Relaxed point defects in HfZr3C4 (Pm-3m)

Each is one defect in a periodic cell, named by the atoms that it adds and removes. Nearby atoms may have rearranged, and its site needn't be the most stable one. Unless it was free, the lattice is the bulk crystal's, which may come from another functional.

Cu in place of one Hf atom (C32CuHf7Zr24), relaxed in r2SCAN:
64
Lattice="9.3877 0 0 0 9.3877 0 0 0 9.3877" pbc="T T T"
Cu 0 0 0
C 2.411 0 0
Hf 4.694 0 0
C 6.977 0 0
Zr 2.332 2.332 0
C 4.694 2.349 0
Zr 7.055 2.332 0
C 0 2.411 0
Hf 0 4.694 0
C 2.349 4.694 0
Hf 4.694 4.694 0
C 7.039 4.694 0
C 0 6.977 0
C 4.694 7.039 0
Zr 2.332 7.055 0
Zr 7.055 7.055 0
Zr 2.332 0 2.332
C 4.694 0 2.349
Zr 7.055 0 2.332
Zr 0 2.332 2.332
C 2.338 2.338 2.338
Zr 4.694 2.345 2.345
C 7.05 2.338 2.338
C 0 4.694 2.349
Zr 2.345 4.694 2.345
C 4.694 4.694 2.346
Zr 7.043 4.694 2.345
Zr 4.694 7.043 2.345
Zr 0 7.055 2.332
C 2.338 7.05 2.338
C 7.05 7.05 2.338
C 0 0 2.411
Hf 0 0 4.694
C 2.349 0 4.694
Hf 4.694 0 4.694
C 7.039 0 4.694
C 0 2.349 4.694
Zr 2.345 2.345 4.694
C 4.694 2.346 4.694
Zr 7.043 2.345 4.694
Hf 0 4.694 4.694
C 2.346 4.694 4.694
Hf 4.694 4.694 4.694
C 7.042 4.694 4.694
C 0 7.039 4.694
Zr 2.345 7.043 4.694
C 4.694 7.042 4.694
Zr 7.043 7.043 4.694
C 0 0 6.977
C 4.694 0 7.039
Zr 4.694 2.345 7.043
C 0 4.694 7.039
Zr 2.345 4.694 7.043
C 4.694 4.694 7.042
Zr 7.043 4.694 7.043
Zr 4.694 7.043 7.043
Zr 2.332 0 7.055
Zr 7.055 0 7.055
Zr 0 2.332 7.055
C 2.338 2.338 7.05
C 7.05 2.338 7.05
Zr 0 7.055 7.055
C 2.338 7.05 7.05
C 7.05 7.05 7.05

Cu in place of one Zr atom (C32CuHf8Zr23), relaxed in r2SCAN:
64
Lattice="9.3877 0 0 0 9.3877 0 0 0 9.3877" pbc="T T T"
Hf 0 0.017 0.017
C 2.337 0.009 0.009
Hf 4.694 0.003 0.003
C 7.05 0.009 0.009
Zr 2.33 2.347 0.017
C 4.694 2.347 -0.001
Zr 7.057 2.347 0.017
Hf 0 4.677 0.017
C 2.337 4.685 0.009
Hf 4.694 4.691 0.003
C 7.05 4.685 0.009
C 0 7.041 0.001
Zr 2.344 7.041 0.003
C 4.694 7.041 0.002
Zr 7.044 7.041 0.003
Zr 2.33 0.017 2.347
C 4.694 -0.001 2.347
Zr 7.057 0.017 2.347
Cu 0 2.347 2.347
C 2.391 2.347 2.347
Zr 4.694 2.347 2.347
C 6.997 2.347 2.347
C 0 4.729 2.347
Zr 2.33 4.677 2.347
C 4.694 4.695 2.347
Zr 7.057 4.677 2.347
Zr 0 7.041 2.347
C 2.346 7.041 2.347
Zr 4.694 7.041 2.347
C 7.042 7.041 2.347
C 0 9.352 2.347
Hf 0 0.017 4.677
C 2.337 0.009 4.685
Hf 4.694 0.003 4.691
C 7.05 0.009 4.685
C 0 2.347 4.729
Zr 2.33 2.347 4.677
C 4.694 2.347 4.695
Zr 7.057 2.347 4.677
Hf 0 4.677 4.677
C 2.337 4.685 4.685
Hf 4.694 4.691 4.691
C 7.05 4.685 4.685
C 0 7.041 4.693
Zr 2.344 7.041 4.691
C 4.694 7.041 4.692
Zr 7.044 7.041 4.691
C 0 0.001 7.041
Zr 2.344 0.003 7.041
C 4.694 0.002 7.041
Zr 7.044 0.003 7.041
Zr 0 2.347 7.041
C 2.346 2.347 7.041
Zr 4.694 2.347 7.041
C 7.042 2.347 7.041
C 0 4.693 7.041
Zr 2.344 4.691 7.041
C 4.694 4.692 7.041
Zr 7.044 4.691 7.041
Zr 0 7.041 7.041
C 2.344 7.041 7.041
Zr 4.694 7.041 7.041
C 7.043 7.041 7.041
C 0 2.347 9.352

Cu in place of one C atom (C31CuHf8Zr24), relaxed in r2SCAN:
64
Lattice="9.3877 0 0 0 9.3877 0 0 0 9.3877" pbc="T T T"
Cu 2.351 0.002 0.001
Hf 4.869 0.002 0.001
C 7.045 0.002 0.001
Hf 9.221 0.002 0.001
C 4.704 2.352 0.001
Zr 7.045 2.382 0.001
C 9.385 2.352 0.001
Zr 2.351 2.507 0.001
C 2.351 4.696 0.001
Hf 4.73 4.696 0.001
C 7.045 4.696 0.001
Hf 9.359 4.696 0.001
Zr 2.351 6.885 0.001
C 4.704 7.04 0.001
Zr 7.045 7.01 0.001
C 9.385 7.04 0.001
Zr 0.004 2.349 2.348
Zr 4.698 2.349 2.348
C 2.351 2.35 2.35
Zr 0.004 7.043 2.348
C 2.351 7.042 2.35
Zr 4.698 7.043 2.348
C 4.704 0.002 2.351
Zr 7.045 0.002 2.382
C 9.385 0.002 2.352
C 7.045 2.354 2.353
C 0 4.696 2.352
Zr 2.351 4.696 2.38
C 4.701 4.696 2.352
Zr 7.045 4.696 2.358
C 7.045 7.038 2.353
Zr 2.351 0.002 2.507
C 2.351 0.002 4.695
Hf 4.73 0.002 4.695
C 7.045 0.002 4.695
Hf 9.359 0.002 4.695
C 0 2.353 4.695
Zr 2.351 2.381 4.695
C 4.701 2.353 4.695
Zr 7.045 2.359 4.695
C 2.351 4.696 4.695
Hf 4.707 4.696 4.695
C 7.045 4.696 4.695
Hf 9.383 4.696 4.695
C 0 7.039 4.695
Zr 2.351 7.011 4.695
C 4.702 7.039 4.695
Zr 7.045 7.033 4.695
Zr 2.351 0.002 6.884
C 4.704 0.002 7.039
Zr 7.045 0.002 7.009
C 9.385 0.002 7.039
Zr 0.004 2.349 7.042
Zr 4.698 2.349 7.042
C 2.351 2.35 7.041
C 7.045 2.354 7.037
C 0 4.696 7.038
Zr 2.351 4.696 7.01
C 4.702 4.696 7.038
Zr 7.045 4.696 7.033
Zr 0.004 7.043 7.042
C 2.351 7.042 7.041
Zr 4.698 7.043 7.042
C 7.045 7.038 7.037

Mg in place of one Hf atom (C32Hf7MgZr24), relaxed in r2SCAN:
64
Lattice="9.3877 0 0 0 9.3877 0 0 0 9.3877" pbc="T T T"
Mg 0.004 0.002 0.001
C 2.418 0.002 0.001
Hf 4.698 0.002 0.001
C 6.977 0.002 0.001
Zr 2.339 2.337 0.001
Zr 7.057 2.337 0.001
C 0.004 2.416 0.001
C 4.698 2.356 0.001
Hf 0.004 4.696 0.001
C 2.358 4.696 0.001
Hf 4.698 4.696 0.002
C 7.037 4.696 0.001
C 0.004 6.975 0.001
C 4.698 7.036 0.001
Zr 2.339 7.055 0.001
Zr 7.056 7.055 0.001
Zr 2.339 0.002 2.336
Zr 7.056 0.002 2.337
Zr 0.004 2.337 2.337
C 2.345 2.344 2.343
Zr 4.698 2.348 2.347
C 7.05 2.344 2.343
Zr 2.35 4.696 2.347
C 4.698 4.696 2.348
Zr 7.046 4.696 2.347
C 2.345 7.049 2.343
Zr 4.698 7.044 2.347
C 7.05 7.049 2.343
Zr 0.004 7.055 2.337
C 0.004 0.002 2.416
C 4.698 0.002 2.355
C 0.004 4.696 2.355
Hf 0.004 0.002 4.695
C 2.358 0.002 4.695
Hf 4.698 0.002 4.695
C 7.037 0.002 4.695
Zr 2.35 2.348 4.695
C 4.698 2.349 4.695
Zr 7.046 2.348 4.695
C 0.004 2.356 4.695
Hf 0.004 4.696 4.695
C 2.351 4.696 4.695
Hf 4.698 4.696 4.695
C 7.044 4.696 4.695
C 0.004 7.036 4.695
Zr 2.35 7.044 4.695
C 4.698 7.043 4.695
Zr 7.046 7.044 4.695
C 0.004 0.002 6.975
C 4.698 0.002 7.035
C 2.345 2.344 7.048
Zr 4.698 2.348 7.043
C 7.05 2.344 7.048
C 0.004 4.696 7.035
Zr 2.35 4.696 7.043
C 4.698 4.696 7.042
Zr 7.046 4.696 7.043
C 2.345 7.049 7.048
Zr 4.698 7.044 7.043
C 7.05 7.049 7.048
Zr 2.339 0.002 7.054
Zr 7.056 0.002 7.054
Zr 0.004 2.337 7.054
Zr 0.004 7.055 7.054

Mg in place of one Zr atom (C32Hf8MgZr23), relaxed in r2SCAN:
64
Lattice="9.3877 0 0 0 9.3877 0 0 0 9.3877" pbc="T T T"
Hf 0.004 0.017 0.016
C 2.345 0.008 0.007
Hf 4.698 0.004 0.004
C 7.05 0.008 0.007
Zr 2.337 2.349 0.015
Zr 7.059 2.349 0.015
Hf 0.004 4.681 0.016
C 2.345 4.691 0.007
Hf 4.698 4.694 0.004
C 7.05 4.691 0.007
Zr 2.349 7.043 0.003
C 4.698 7.043 0.002
Zr 7.047 7.043 0.003
Zr 2.337 0.016 2.348
Zr 7.059 0.016 2.348
Mg 0.004 2.349 2.348
C 2.401 2.349 2.348
Zr 4.698 2.349 2.348
C 6.994 2.349 2.348
C 0.004 4.743 2.348
Zr 2.337 4.682 2.348
C 4.698 4.701 2.348
Zr 7.059 4.682 2.348
Zr 0.004 7.043 2.348
C 2.355 7.043 2.348
Zr 4.698 7.043 2.348
C 7.041 7.043 2.348
C 0.004 9.343 2.348
C 4.698 9.385 2.348
Hf 0.004 0.017 4.68
C 2.345 0.008 4.69
Hf 4.698 0.004 4.693
C 7.05 0.008 4.69
C 0.004 2.349 4.742
Zr 2.337 2.349 4.681
C 4.698 2.349 4.7
Zr 7.059 2.349 4.681
Hf 0.004 4.681 4.68
C 2.345 4.691 4.69
Hf 4.698 4.694 4.693
C 7.05 4.691 4.69
C 0.004 7.043 4.699
Zr 2.349 7.043 4.693
C 4.698 7.043 4.695
Zr 7.047 7.043 4.694
Zr 2.349 0.004 7.042
C 4.698 0.003 7.042
Zr 7.047 0.004 7.042
Zr 0.004 2.349 7.042
C 2.355 2.349 7.042
Zr 4.698 2.349 7.042
C 7.041 2.349 7.042
C 0.004 4.7 7.042
Zr 2.349 4.694 7.042
C 4.698 4.695 7.042
Zr 7.047 4.694 7.042
Zr 0.004 7.043 7.042
C 2.349 7.043 7.042
Zr 4.698 7.043 7.042
C 7.046 7.043 7.042
C 0.004 9.386 7.042
C 0.004 2.349 9.342
C 4.698 2.349 9.384
C 0.004 7.043 9.385

Mg in place of one C atom (C31Hf8MgZr24), relaxed in r2SCAN:
64
Lattice="9.3877 0 0 0 9.3877 0 0 0 9.3877" pbc="T T T"
Mg 2.351 0.002 0.001
Hf 4.926 0.002 0.001
C 7.045 0.002 0.001
Hf 9.163 0.002 0.001
C 4.704 2.35 0.001
C 9.386 2.35 0.001
Zr 7.045 2.392 0.001
Zr 2.351 2.563 0.001
C 2.351 4.696 0.001
Hf 4.739 4.696 0.001
C 7.045 4.696 0.001
Hf 9.35 4.696 0.001
Zr 2.351 6.829 0.001
C 4.704 7.042 0.001
Zr 7.045 7 0.001
C 9.386 7.042 0.001
C 4.704 0.002 2.349
C 9.386 0.002 2.349
Zr 0.006 2.347 2.346
C 2.351 2.347 2.346
Zr 4.696 2.347 2.346
Zr 0.006 7.046 2.346
C 2.351 7.045 2.346
Zr 4.696 7.046 2.346
Zr 7.045 0.002 2.391
C 7.045 2.355 2.355
C -0.001 4.696 2.353
Zr 2.351 4.696 2.389
C 4.702 4.696 2.353
Zr 7.045 4.696 2.36
C 7.045 7.037 2.355
Zr 2.351 0.002 2.562
C 2.351 0.002 4.695
Hf 4.739 0.002 4.695
C 7.045 0.002 4.695
Hf 9.35 0.002 4.695
C -0.001 2.354 4.695
Zr 2.351 2.39 4.695
C 4.702 2.354 4.695
Zr 7.045 2.361 4.695
C 2.351 4.696 4.695
Hf 4.708 4.696 4.695
C 7.045 4.696 4.695
Hf 9.381 4.696 4.695
C -0.001 7.038 4.695
Zr 2.351 7.002 4.695
C 4.703 7.038 4.695
Zr 7.045 7.031 4.695
Zr 2.351 0.002 6.829
C 4.704 0.002 7.042
Zr 7.045 0.002 6.999
C 9.386 0.002 7.042
Zr 0.006 2.347 7.045
C 2.351 2.347 7.044
Zr 4.696 2.347 7.045
C 7.045 2.355 7.036
C -0.001 4.696 7.038
Zr 2.351 4.696 7.002
C 4.703 4.696 7.038
Zr 7.045 4.696 7.031
Zr 0.006 7.046 7.045
C 2.351 7.045 7.044
Zr 4.696 7.046 7.045
C 7.045 7.037 7.036

Sb in place of one Hf atom (C32Hf7SbZr24), relaxed in r2SCAN:
64
Lattice="9.3877 0 0 0 9.3877 0 0 0 9.3877" pbc="T T T"
Sb 0.004 0.002 0.002
C 2.37 0.002 0.001
Hf 4.698 0.002 0.001
C 7.024 0.002 0.001
C 0.004 2.368 0.002
Zr 2.361 2.359 0.001
C 4.698 2.351 0.001
Zr 7.035 2.359 0.001
Hf 0.004 4.696 0.001
C 2.353 4.696 0.001
Hf 4.698 4.696 0.001
C 7.042 4.696 0.001
C 0.004 7.023 0.001
Zr 2.361 7.033 0.001
C 4.697 7.041 0.001
Zr 7.035 7.033 0.001
C 2.348 2.346 2.345
C 7.048 2.346 2.345
C 2.348 7.046 2.345
C 7.048 7.046 2.345
C 0.004 0.002 2.368
Zr 2.361 0.002 2.358
C 4.698 0.002 2.35
Zr 7.035 0.002 2.358
Zr 0.004 2.359 2.358
Zr 4.698 2.352 2.351
C 0.004 4.696 2.35
Zr 2.354 4.696 2.351
C 4.698 4.696 2.35
Zr 7.042 4.696 2.351
Zr 0.004 7.033 2.358
Zr 4.698 7.04 2.351
Hf 0.004 0.002 4.695
C 2.353 0.002 4.695
Hf 4.698 0.002 4.695
C 7.042 0.002 4.695
C 0.004 2.351 4.695
Zr 2.354 2.352 4.695
C 4.698 2.351 4.695
Zr 7.042 2.352 4.695
Hf 0.004 4.696 4.695
C 2.353 4.696 4.695
Hf 4.698 4.696 4.695
C 7.043 4.696 4.695
C 0.004 7.041 4.695
Zr 2.354 7.04 4.695
C 4.698 7.041 4.695
Zr 7.042 7.04 4.695
C 0.004 0.002 7.022
Zr 2.361 0.002 7.032
C 4.697 0.002 7.04
Zr 7.035 0.002 7.032
C 2.348 2.346 7.046
C 7.048 2.346 7.046
Zr 0.004 2.359 7.032
Zr 4.698 2.352 7.04
C 0.004 4.696 7.04
Zr 2.354 4.696 7.04
C 4.698 4.696 7.04
Zr 7.042 4.696 7.04
Zr 0.004 7.033 7.032
C 2.348 7.046 7.046
Zr 4.697 7.04 7.04
C 7.048 7.046 7.046

Sb in place of one Zr atom (C32Hf8SbZr23), relaxed in r2SCAN:
64
Lattice="9.3877 0 0 0 9.3877 0 0 0 9.3877" pbc="T T T"
C 2.348 0.006 0.005
Hf 4.697 0 0
C 7.049 0.006 0.005
C 0.004 2.349 0.003
C 4.697 2.349 0
C 2.348 4.693 0.005
Hf 4.697 4.698 0
C 7.049 4.693 0.005
C 0.004 7.043 0.001
Zr 2.353 7.043 0
C 4.698 7.043 0
Zr 7.043 7.043 0
C 0.004 0.003 2.348
C 4.697 0.001 2.348
Sb 0.003 2.349 2.349
C 2.354 2.349 2.348
Zr 4.698 2.349 2.348
C 7.04 2.349 2.348
C 0.004 4.694 2.348
Zr 2.359 4.703 2.348
C 4.698 4.697 2.348
Zr 7.037 4.703 2.348
Zr 0.004 7.043 2.348
C 2.35 7.043 2.348
Zr 4.698 7.043 2.348
C 7.044 7.043 2.348
Zr 2.359 9.383 2.348
Zr 7.037 9.383 2.348
C 2.348 0.006 4.692
Hf 4.697 0 4.697
C 7.049 0.006 4.692
C 0.004 2.349 4.694
Zr 2.359 2.349 4.702
C 4.698 2.349 4.696
Zr 7.037 2.349 4.702
Hf 0.004 4.705 4.705
C 2.348 4.693 4.692
Hf 4.698 4.698 4.697
C 7.049 4.693 4.692
C 0.004 7.043 4.696
Zr 2.353 7.043 4.697
C 4.698 7.043 4.696
Zr 7.043 7.043 4.697
Hf 0.004 9.381 4.704
C 0.004 0.002 7.042
Zr 2.353 0 7.042
C 4.698 0.001 7.042
Zr 7.043 0 7.042
Zr 0.004 2.349 7.042
C 2.35 2.349 7.042
Zr 4.698 2.349 7.042
C 7.044 2.349 7.042
C 0.004 4.696 7.042
Zr 2.353 4.698 7.042
C 4.698 4.697 7.042
Zr 7.043 4.698 7.042
Zr 0.004 7.043 7.042
C 2.352 7.043 7.042
Zr 4.698 7.043 7.042
C 7.043 7.043 7.042
Zr 2.359 2.349 9.382
Zr 7.037 2.349 9.382
Hf 0.004 4.705 9.38
Hf 0.004 9.381 9.38

Sb in place of one C atom (C31Hf8SbZr24), relaxed in r2SCAN:
64
Lattice="9.3877 0 0 0 9.3877 0 0 0 9.3877" pbc="T T T"
Sb 2.351 0.002 0.002
Hf 4.92 0.002 0.001
C 7.045 0.002 0.001
Hf 9.17 0.002 0.001
C 4.724 2.375 0.001
Zr 7.045 2.39 0.001
C 9.366 2.375 0.001
Zr 2.35 2.564 0.001
C 2.351 4.696 0.002
Hf 4.743 4.696 0.001
C 7.045 4.696 0.001
Hf 9.346 4.696 0.001
Zr 2.351 6.828 0.001
C 4.724 7.017 0.001
Zr 7.045 7.002 0.001
C 9.366 7.017 0.001
C 4.724 0.002 2.374
Zr 7.045 0.002 2.39
C 9.366 0.002 2.374
C 2.351 2.373 2.372
Zr 4.706 2.357 2.357
C 7.045 2.358 2.357
Zr 9.383 2.357 2.357
Zr 2.351 4.696 2.39
C 4.706 4.696 2.357
Zr 7.045 4.696 2.362
C 9.383 4.696 2.357
C 2.351 7.019 2.372
Zr 4.706 7.034 2.357
C 7.045 7.034 2.357
Zr 9.383 7.035 2.357
Zr 2.35 0.002 2.563
C 2.351 0.003 4.696
Hf 4.743 0.002 4.695
C 7.045 0.002 4.695
Hf 9.346 0.002 4.695
Zr 2.351 2.391 4.695
C 4.706 2.358 4.695
Zr 7.044 2.363 4.695
C 9.383 2.358 4.695
C 2.35 4.697 4.696
Hf 4.712 4.696 4.695
C 7.045 4.696 4.695
Hf 9.378 4.696 4.695
Zr 2.351 7.001 4.695
C 4.706 7.034 4.695
Zr 7.045 7.029 4.695
C 9.383 7.034 4.695
Zr 2.351 0.002 6.827
C 4.724 0.002 7.016
Zr 7.045 0.002 7.001
C 9.366 0.002 7.016
C 2.351 2.373 7.019
Zr 4.706 2.357 7.034
C 7.045 2.358 7.033
Zr 9.383 2.358 7.034
Zr 2.351 4.696 7
C 4.706 4.696 7.033
Zr 7.045 4.696 7.028
C 9.383 4.696 7.033
C 2.351 7.019 7.019
Zr 4.706 7.034 7.034
C 7.045 7.034 7.033
Zr 9.383 7.035 7.034

P in place of one Hf atom (C32Hf7PZr24), relaxed in r2SCAN:
64
Lattice="9.3877 0 0 0 9.3877 0 0 0 9.3877" pbc="T T T"
C 2.162 0.045 0.044
C 0.047 2.16 0.044
Zr 7.019 2.3 0
Zr 2.41 2.408 0.008
Zr 2.301 7.017 0
P 0.46 0.458 0.458
C 0.047 0.045 2.159
Zr 7.019 0.001 2.299
C 7.046 2.344 2.343
C 4.702 4.7 2.347
Zr 7.036 4.689 2.34
C 9.385 4.683 2.344
Zr 0.002 7.017 2.299
C 2.346 7.044 2.343
Zr 4.691 7.034 2.34
C 7.057 7.055 2.323
C 4.685 9.384 2.344
Zr 2.41 0.009 2.408
Zr 0.01 2.408 2.408
C 2.375 2.373 2.372
Zr 4.7 2.357 2.356
Zr 2.359 4.699 2.356
C 4.702 2.348 4.699
Zr 7.036 2.34 4.688
C 9.385 2.345 4.682
Zr 2.359 2.357 4.698
C 2.35 4.7 4.699
Hf 4.703 4.701 4.701
C 7.043 4.696 4.695
Hf 9.382 4.709 4.708
Zr 2.342 7.034 4.688
C 4.697 7.042 4.695
Zr 7.047 7.045 4.68
C 9.385 7.036 4.659
C 2.347 9.384 4.682
Hf 4.71 9.381 4.708
C 7.038 9.383 4.659
Hf 9.386 9.384 4.682
C 9.386 9.385 6.863
Zr 2.301 0.001 7.016
Zr 0.002 2.3 7.016
C 2.346 2.344 7.043
Zr 4.691 2.34 7.034
Zr 2.342 4.689 7.034
C 4.697 4.696 7.041
Zr 7.047 4.681 7.044
C 9.385 4.659 7.036
Zr 4.682 7.045 7.044
C 4.661 9.383 7.036
C 7.057 2.324 7.055
C 2.326 7.055 7.055
C 7.055 7.053 7.053
Zr 9.38 7.064 7.063
Zr 7.065 9.379 7.063
C 4.685 2.345 9.383
C 2.347 4.683 9.383
Hf 4.71 4.709 9.38
C 7.038 4.659 9.382
Hf 9.386 4.682 9.383
C 9.386 6.864 9.384
C 4.661 7.036 9.382
Zr 7.065 7.063 9.378
Hf 4.684 9.384 9.383
C 6.865 9.385 9.384

P in place of one Zr atom (C32Hf8PZr23), relaxed in r2SCAN:
64
Lattice="9.3877 0 0 0 9.3877 0 0 0 9.3877" pbc="T T T"
C 2.325 0.014 0.013
Hf 4.683 0.006 0.005
C 7.057 0.012 0.011
Hf 9.381 0.025 0.024
Zr 7.069 2.338 0.023
C 2.345 4.69 0.002
C 7.059 4.671 0.013
C 4.698 7.043 0
Zr 7.047 7.028 0.003
Zr 7.069 0.024 2.337
Zr 4.682 2.342 2.341
C 6.884 2.346 2.345
Zr 7.02 4.647 2.346
C 4.686 4.692 2.342
C 2.346 7.031 2.342
C 7.04 7.009 2.341
Zr 9.385 7.026 2.34
Zr 4.71 7.057 2.339
C 0.001 9.235 2.345
Zr 2.298 9.366 2.346
C 4.664 9.386 2.341
C 2.146 2.392 2.391
C 0.044 4.5 2.39
Zr 2.408 4.752 2.353
P 0.452 2.802 2.801
C 0.044 2.391 4.499
Zr 7.02 2.346 4.646
Hf 0.002 9.359 4.645
C 2.345 0.003 4.689
C 7.059 0.013 4.67
C 4.686 2.342 4.691
C 2.375 4.717 4.717
Hf 4.699 4.703 4.702
C 7.045 4.691 4.69
Zr 2.358 7.044 4.701
C 4.702 7.047 4.694
Zr 7.036 7.035 4.686
C 9.386 7.027 4.691
Hf 4.691 9.382 4.685
Zr 2.408 2.354 4.751
Hf 0.008 4.755 4.754
C 4.698 0.001 7.042
Zr 7.047 0.004 7.028
C 2.346 2.342 7.03
C 7.04 2.342 7.008
Zr 9.385 2.341 7.026
Zr 2.358 4.702 7.043
C 4.702 4.694 7.047
Zr 7.036 4.687 7.035
C 9.386 4.692 7.026
C 2.349 7.047 7.046
Zr 4.702 7.048 7.047
C 7.043 7.043 7.042
Zr 2.343 9.382 7.035
C 9.385 9.385 7.005
Zr 4.71 2.34 7.056
Zr 9.384 7.056 7.055
C 0.001 2.346 9.235
Zr 2.298 2.347 9.366
C 4.664 2.342 9.385
Hf 0.002 4.646 9.359
Hf 4.691 4.686 9.382
Zr 2.343 7.036 9.381
C 9.385 7.005 9.385

P in place of one C atom (C31Hf8PZr24), relaxed in r2SCAN:
64
Lattice="9.3877 0 0 0 9.3877 0 0 0 9.3877" pbc="T T T"
P 2.351 0.002 0.001
Hf 4.819 0.002 0.001
C 7.045 0.002 0.001
Hf 9.27 0.002 0.001
C 4.713 2.363 0.001
Zr 7.044 2.371 0.001
C 9.377 2.363 0.001
Zr 2.351 2.466 0.001
C 2.351 4.696 0.002
Hf 4.721 4.696 0.001
C 7.045 4.696 0.001
Hf 9.368 4.696 0.001
Zr 2.351 6.926 0.001
C 4.713 7.029 0.001
Zr 7.045 7.021 0.001
C 9.377 7.029 0.001
C 4.713 0.002 2.363
Zr 7.045 0.002 2.37
C 9.377 0.002 2.363
C 2.351 2.363 2.362
Zr 4.704 2.356 2.355
C 7.045 2.354 2.353
Zr 9.385 2.356 2.355
C -0.001 4.696 2.353
Zr 2.351 4.696 2.37
C 4.702 4.696 2.353
Zr 7.045 4.696 2.356
C 2.351 7.029 2.362
Zr 4.704 7.036 2.355
C 7.045 7.038 2.353
Zr 9.385 7.036 2.355
Zr 2.351 0.002 2.465
C 2.351 0.002 4.696
Hf 4.721 0.002 4.695
C 7.045 0.002 4.695
Hf 9.368 0.002 4.695
C -0.001 2.354 4.695
Zr 2.351 2.371 4.695
C 4.702 2.354 4.695
Zr 7.045 2.357 4.695
C 2.351 4.696 4.695
Hf 4.706 4.696 4.695
C 7.045 4.696 4.695
Hf 9.384 4.696 4.695
C -0.001 7.038 4.695
Zr 2.351 7.021 4.695
C 4.702 7.038 4.695
Zr 7.045 7.035 4.695
Zr 2.351 0.002 6.925
C 4.713 0.002 7.028
Zr 7.045 0.002 7.02
C 9.377 0.002 7.028
C 2.351 2.363 7.028
Zr 4.704 2.356 7.036
C 7.045 2.354 7.037
Zr 9.385 2.356 7.036
C -0.001 4.696 7.037
Zr 2.351 4.696 7.02
C 4.702 4.696 7.037
Zr 7.045 4.696 7.034
C 2.351 7.029 7.028
Zr 4.704 7.036 7.036
C 7.045 7.038 7.037
Zr 9.385 7.036 7.036

Sr in place of one Hf atom (C32Hf7SrZr24), relaxed in r2SCAN:
64
Lattice="9.3877 0 0 0 9.3877 0 0 0 9.3877" pbc="T T T"
Sr 0 0 0
C 2.49 0 0
Hf 4.694 0 0
C 6.897 0 0
Zr 2.362 2.362 0
C 4.694 2.364 0
Zr 7.025 2.362 0
C 0 2.49 0
Hf 0 4.694 0
C 2.364 4.694 0
Hf 4.694 4.694 0
C 7.023 4.694 0
C 0 6.897 0
Zr 2.362 7.025 0
C 4.694 7.023 0
Zr 7.025 7.025 0
C 2.348 2.348 2.348
C 7.04 2.348 2.348
C 2.348 7.04 2.348
C 7.04 7.04 2.348
Zr 2.362 0 2.362
C 4.694 0 2.364
Zr 7.025 0 2.362
Zr 0 2.362 2.362
Zr 4.694 2.352 2.352
C 0 4.694 2.364
Zr 2.352 4.694 2.352
C 4.694 4.694 2.351
Zr 7.036 4.694 2.352
Zr 0 7.025 2.362
Zr 4.694 7.036 2.352
C 0 0 2.49
Hf 0 0 4.694
C 2.364 0 4.694
Hf 4.694 0 4.694
C 7.023 0 4.694
C 0 2.364 4.694
Zr 2.352 2.352 4.694
C 4.694 2.351 4.694
Zr 7.036 2.352 4.694
Hf 0 4.694 4.694
C 2.351 4.694 4.694
Hf 4.694 4.694 4.694
C 7.036 4.694 4.694
C 0 7.023 4.694
Zr 2.352 7.036 4.694
C 4.694 7.036 4.694
Zr 7.036 7.036 4.694
C 0 0 6.897
Zr 2.362 0 7.025
C 4.694 0 7.023
Zr 7.025 0 7.025
C 2.348 2.348 7.04
C 7.04 2.348 7.04
Zr 0 2.362 7.025
Zr 4.694 2.352 7.036
C 0 4.694 7.023
Zr 2.352 4.694 7.036
C 4.694 4.694 7.036
Zr 7.036 4.694 7.036
Zr 0 7.025 7.025
C 2.348 7.04 7.04
Zr 4.694 7.036 7.036
C 7.04 7.04 7.04

Sr in place of one Zr atom (C32Hf8SrZr23), relaxed in r2SCAN:
64
Lattice="9.3877 0 0 0 9.3877 0 0 0 9.3877" pbc="T T T"
Sr 0 2.347 2.347
C 2.474 2.347 2.347
Zr 4.694 2.347 2.347
C 6.914 2.347 2.347
Zr 2.36 4.708 2.347
C 4.694 4.708 2.347
Zr 7.028 4.708 2.347
C 0 4.818 2.347
Zr 0 7.041 2.347
C 2.361 7.041 2.347
Zr 4.694 7.041 2.347
C 7.027 7.041 2.347
C 0 9.263 2.347
Zr 2.36 9.374 2.347
C 4.694 9.374 2.347
Zr 7.028 9.374 2.347
Zr 2.36 2.347 4.708
C 4.694 2.347 4.708
Zr 7.028 2.347 4.708
Hf 0 4.709 4.709
C 2.348 4.695 4.695
Hf 4.694 4.697 4.697
C 7.04 4.695 4.695
C 0 7.041 4.708
Zr 2.351 7.041 4.698
C 4.694 7.041 4.698
Zr 7.036 7.041 4.698
Hf 0 9.373 4.709
C 2.348 9.387 4.695
Hf 4.694 9.384 4.697
C 7.04 9.387 4.695
C 0 2.347 4.818
Zr 0 2.347 7.041
C 2.361 2.347 7.041
Zr 4.694 2.347 7.041
C 7.027 2.347 7.041
C 0 4.708 7.041
Zr 2.351 4.698 7.041
C 4.694 4.698 7.041
Zr 7.036 4.698 7.041
Zr 0 7.041 7.041
C 2.351 7.041 7.041
Zr 4.694 7.041 7.041
C 7.037 7.041 7.041
C 0 9.374 7.041
Zr 2.351 9.383 7.041
C 4.694 9.384 7.041
Zr 7.036 9.383 7.041
C 0 2.347 9.263
Zr 2.36 2.347 9.374
C 4.694 2.347 9.374
Zr 7.028 2.347 9.374
Hf 0 4.709 9.373
C 2.348 4.695 9.387
Hf 4.694 4.697 9.384
C 7.04 4.695 9.387
C 0 7.041 9.374
Zr 2.351 7.041 9.383
C 4.694 7.041 9.384
Zr 7.036 7.041 9.383
Hf 0 9.373 9.373
C 2.348 9.387 9.387
Hf 4.694 9.384 9.384
C 7.04 9.387 9.387
